Relaxed point defects in Ti3TaN2 (Cmcm)

Each is one defect in a periodic cell, named by the atoms that it adds and removes. Nearby atoms may have rearranged, and its site needn't be the most stable one. Unless it was free, the lattice is the bulk crystal's, which may come from another functional.

Cu in place of one Ti atom (CuN16Ta8Ti23), relaxed in r2SCAN:
48
Lattice="-6.9875 0 6.0864 -6.9875 0 -6.0864 0 -7.0943 -6.0864" pbc="T T T"
Ti -9.054 -6.972 -9.134
N -10.489 -7.079 -7.609
N -3.501 -7.079 -7.603
Ta -6.884 -5.675 -7.63
N -6.988 -3.578 -7.636
N -6.995 -7.091 -6.089
Ti -9.079 -6.984 -6.087
Ti -2.066 -6.972 -6.078
Ti -8.396 -3.651 -6.097
N -3.504 -3.537 -6.085
Ti -5.582 -3.431 -6.094
N -10.501 -7.089 -4.563
N -3.495 -7.086 -4.563
Ti -6.886 -5.618 -4.563
Cu -13.337 -5.45 -4.564
Ta -10.555 -4.99 -4.563
Ta -3.647 -4.982 -4.563
N -6.991 -3.554 -4.563
Ti -10.369 -2.067 -4.563
Ti -3.391 -2.067 -4.563
Ta -7.084 -1.442 -4.563
Ti -1.422 -3.69 -3.086
N -6.995 -7.091 -3.036
Ti -9.079 -6.983 -3.039
Ti -8.396 -3.651 -3.029
N -10.472 -3.538 -3.038
N -3.504 -3.537 -3.041
Ti -12.556 -3.408 -3.048
Ti -5.582 -3.431 -3.032
Ti -4.932 -0.107 -3.036
N -7.017 -0.045 -3.009
Ta -6.884 -5.675 -1.496
Ti -10.593 -5.013 -1.519
Ti -3.606 -5.013 -1.521
N -6.988 -3.578 -1.49
Ta -10.377 -2.09 -1.52
Ta -3.389 -2.09 -1.52
Ti -7.117 -1.508 -1.491
Ti -8.409 -3.69 0.047
N -3.484 -3.538 -0.001
Ti -5.569 -3.408 0.009
Ti -11.919 -0.107 -0.003
Ti -4.907 -0.105 0.002
N -0.03 -0.045 -0.03
N -7.011 -3.545 1.523
Ta -7.108 -1.424 1.523
Ti -4.907 -0.104 3.045
Ti -7.117 -1.508 4.538

Cu in place of one Ta atom (CuN16Ta7Ti24), relaxed in r2SCAN:
48
Lattice="-6.9875 0 6.0864 -6.9875 0 -6.0864 0 -7.0943 -6.0864" pbc="T T T"
Ti -7.066 -5.635 -10.649
N -6.987 -7.086 -9.133
Ti -4.9 -7.009 -9.128
N -6.986 -3.478 -7.651
N -10.481 -7.081 -7.603
N -3.494 -7.08 -7.61
Ta -7.054 -5.598 -7.633
N 0.001 -7.086 -6.079
Ti -11.887 -7.009 -6.084
Ti -4.931 -7.033 -6.098
N -10.464 -3.551 -6.088
Ti -5.582 -3.633 -6.095
N -3.509 -3.552 -6.087
Ti -8.391 -3.49 -6.097
Ti -7.044 -5.652 -4.563
Ta -10.408 -5.004 -4.563
Ta -3.451 -5.006 -4.563
N -6.987 -3.568 -4.563
Ti -10.491 -2.081 -4.563
Ti -3.64 -2.086 -4.563
Ta -6.919 -1.459 -4.563
Ti -12.558 -3.618 -3.074
Ti -1.423 -3.47 -3.092
Ti -4.932 -7.033 -3.028
N -10.465 -3.552 -3.038
Ti -5.583 -3.633 -3.031
N -3.51 -3.553 -3.039
Ti -8.391 -3.49 -3.028
Ti -9.073 -0.052 -3.041
Ta -7.054 -5.598 -1.493
Ti -10.406 -5.016 -1.522
Ti -3.419 -5.016 -1.517
N -6.986 -3.478 -1.475
Ta -10.548 -2.091 -1.519
Ta -3.56 -2.091 -1.521
Ti -6.907 -1.428 -1.525
Ti -5.57 -3.618 0.035
Ti -9.039 -0.08 -0.001
Ti -2.086 -0.052 0.001
N -7.004 -0.022 0.002
Ti -8.41 -3.47 0.053
N -6.994 -3.504 1.524
Cu -6.641 -1.499 1.523
N -10.457 -0.028 1.523
N -3.523 -0.027 1.523
Ti -9.039 -0.079 3.048
N -7.004 -0.022 3.045
Ti -6.907 -1.428 4.572

Cu in place of one N atom (CuN15Ta8Ti24), relaxed in r2SCAN:
48
Lattice="-6.9875 0 6.0864 -6.9875 0 -6.0864 0 -7.0943 -6.0864" pbc="T T T"
Ti -7.051 -5.886 -10.649
Ti -9.103 -7.012 -9.121
N -10.504 -7.071 -7.588
N -3.517 -7.071 -7.625
Ta -6.86 -5.622 -7.633
N -6.994 -3.518 -7.504
N -7.005 -7.079 -6.116
Ti -2.115 -7.012 -6.091
Ti -9.095 -6.91 -6.054
Ti -8.426 -3.699 -6.061
N -10.47 -3.537 -6.085
Ti -5.527 -3.445 -6.029
N -10.518 -7.072 -4.563
Ti -6.867 -5.638 -4.563
Ta -10.787 -4.958 -4.563
Ta -3.524 -5.001 -4.563
N -6.995 -3.596 -4.563
Ti -10.41 -2.071 -4.563
Ti -3.295 -2.064 -4.563
Ta -7.148 -1.514 -4.563
Ti -9.095 -6.91 -3.072
Ti -8.426 -3.699 -3.064
N -3.448 -3.536 -3.065
Ti -5.527 -3.445 -3.096
Ti -4.924 -0.196 -3.052
N -7.005 -7.079 -3.01
Ti -1.404 -3.628 -2.963
N -10.47 -3.537 -3.041
N -7.011 -0.055 -3.003
Ti -12.444 -3.193 -2.671
N -6.994 -3.518 -1.622
Ta -6.86 -5.622 -1.493
Ti -10.585 -5.01 -1.507
Ti -3.597 -5.01 -1.533
Ta -10.297 -2.073 -1.49
Ta -3.31 -2.073 -1.549
Ti -7.219 -1.453 -1.519
Ti -5.456 -3.194 -0.368
Ti -8.391 -3.629 -0.076
N -10.435 -3.536 0.026
Ti -11.911 -0.196 0.013
Ti -4.915 -0.068 -0.007
N -0.024 -0.055 -0.036
Cu -6.39 -3.799 1.524
Ta -7.141 -1.391 1.523
N -3.526 -0.018 1.523
Ti -4.915 -0.068 3.054
Ti -7.219 -1.453 4.566
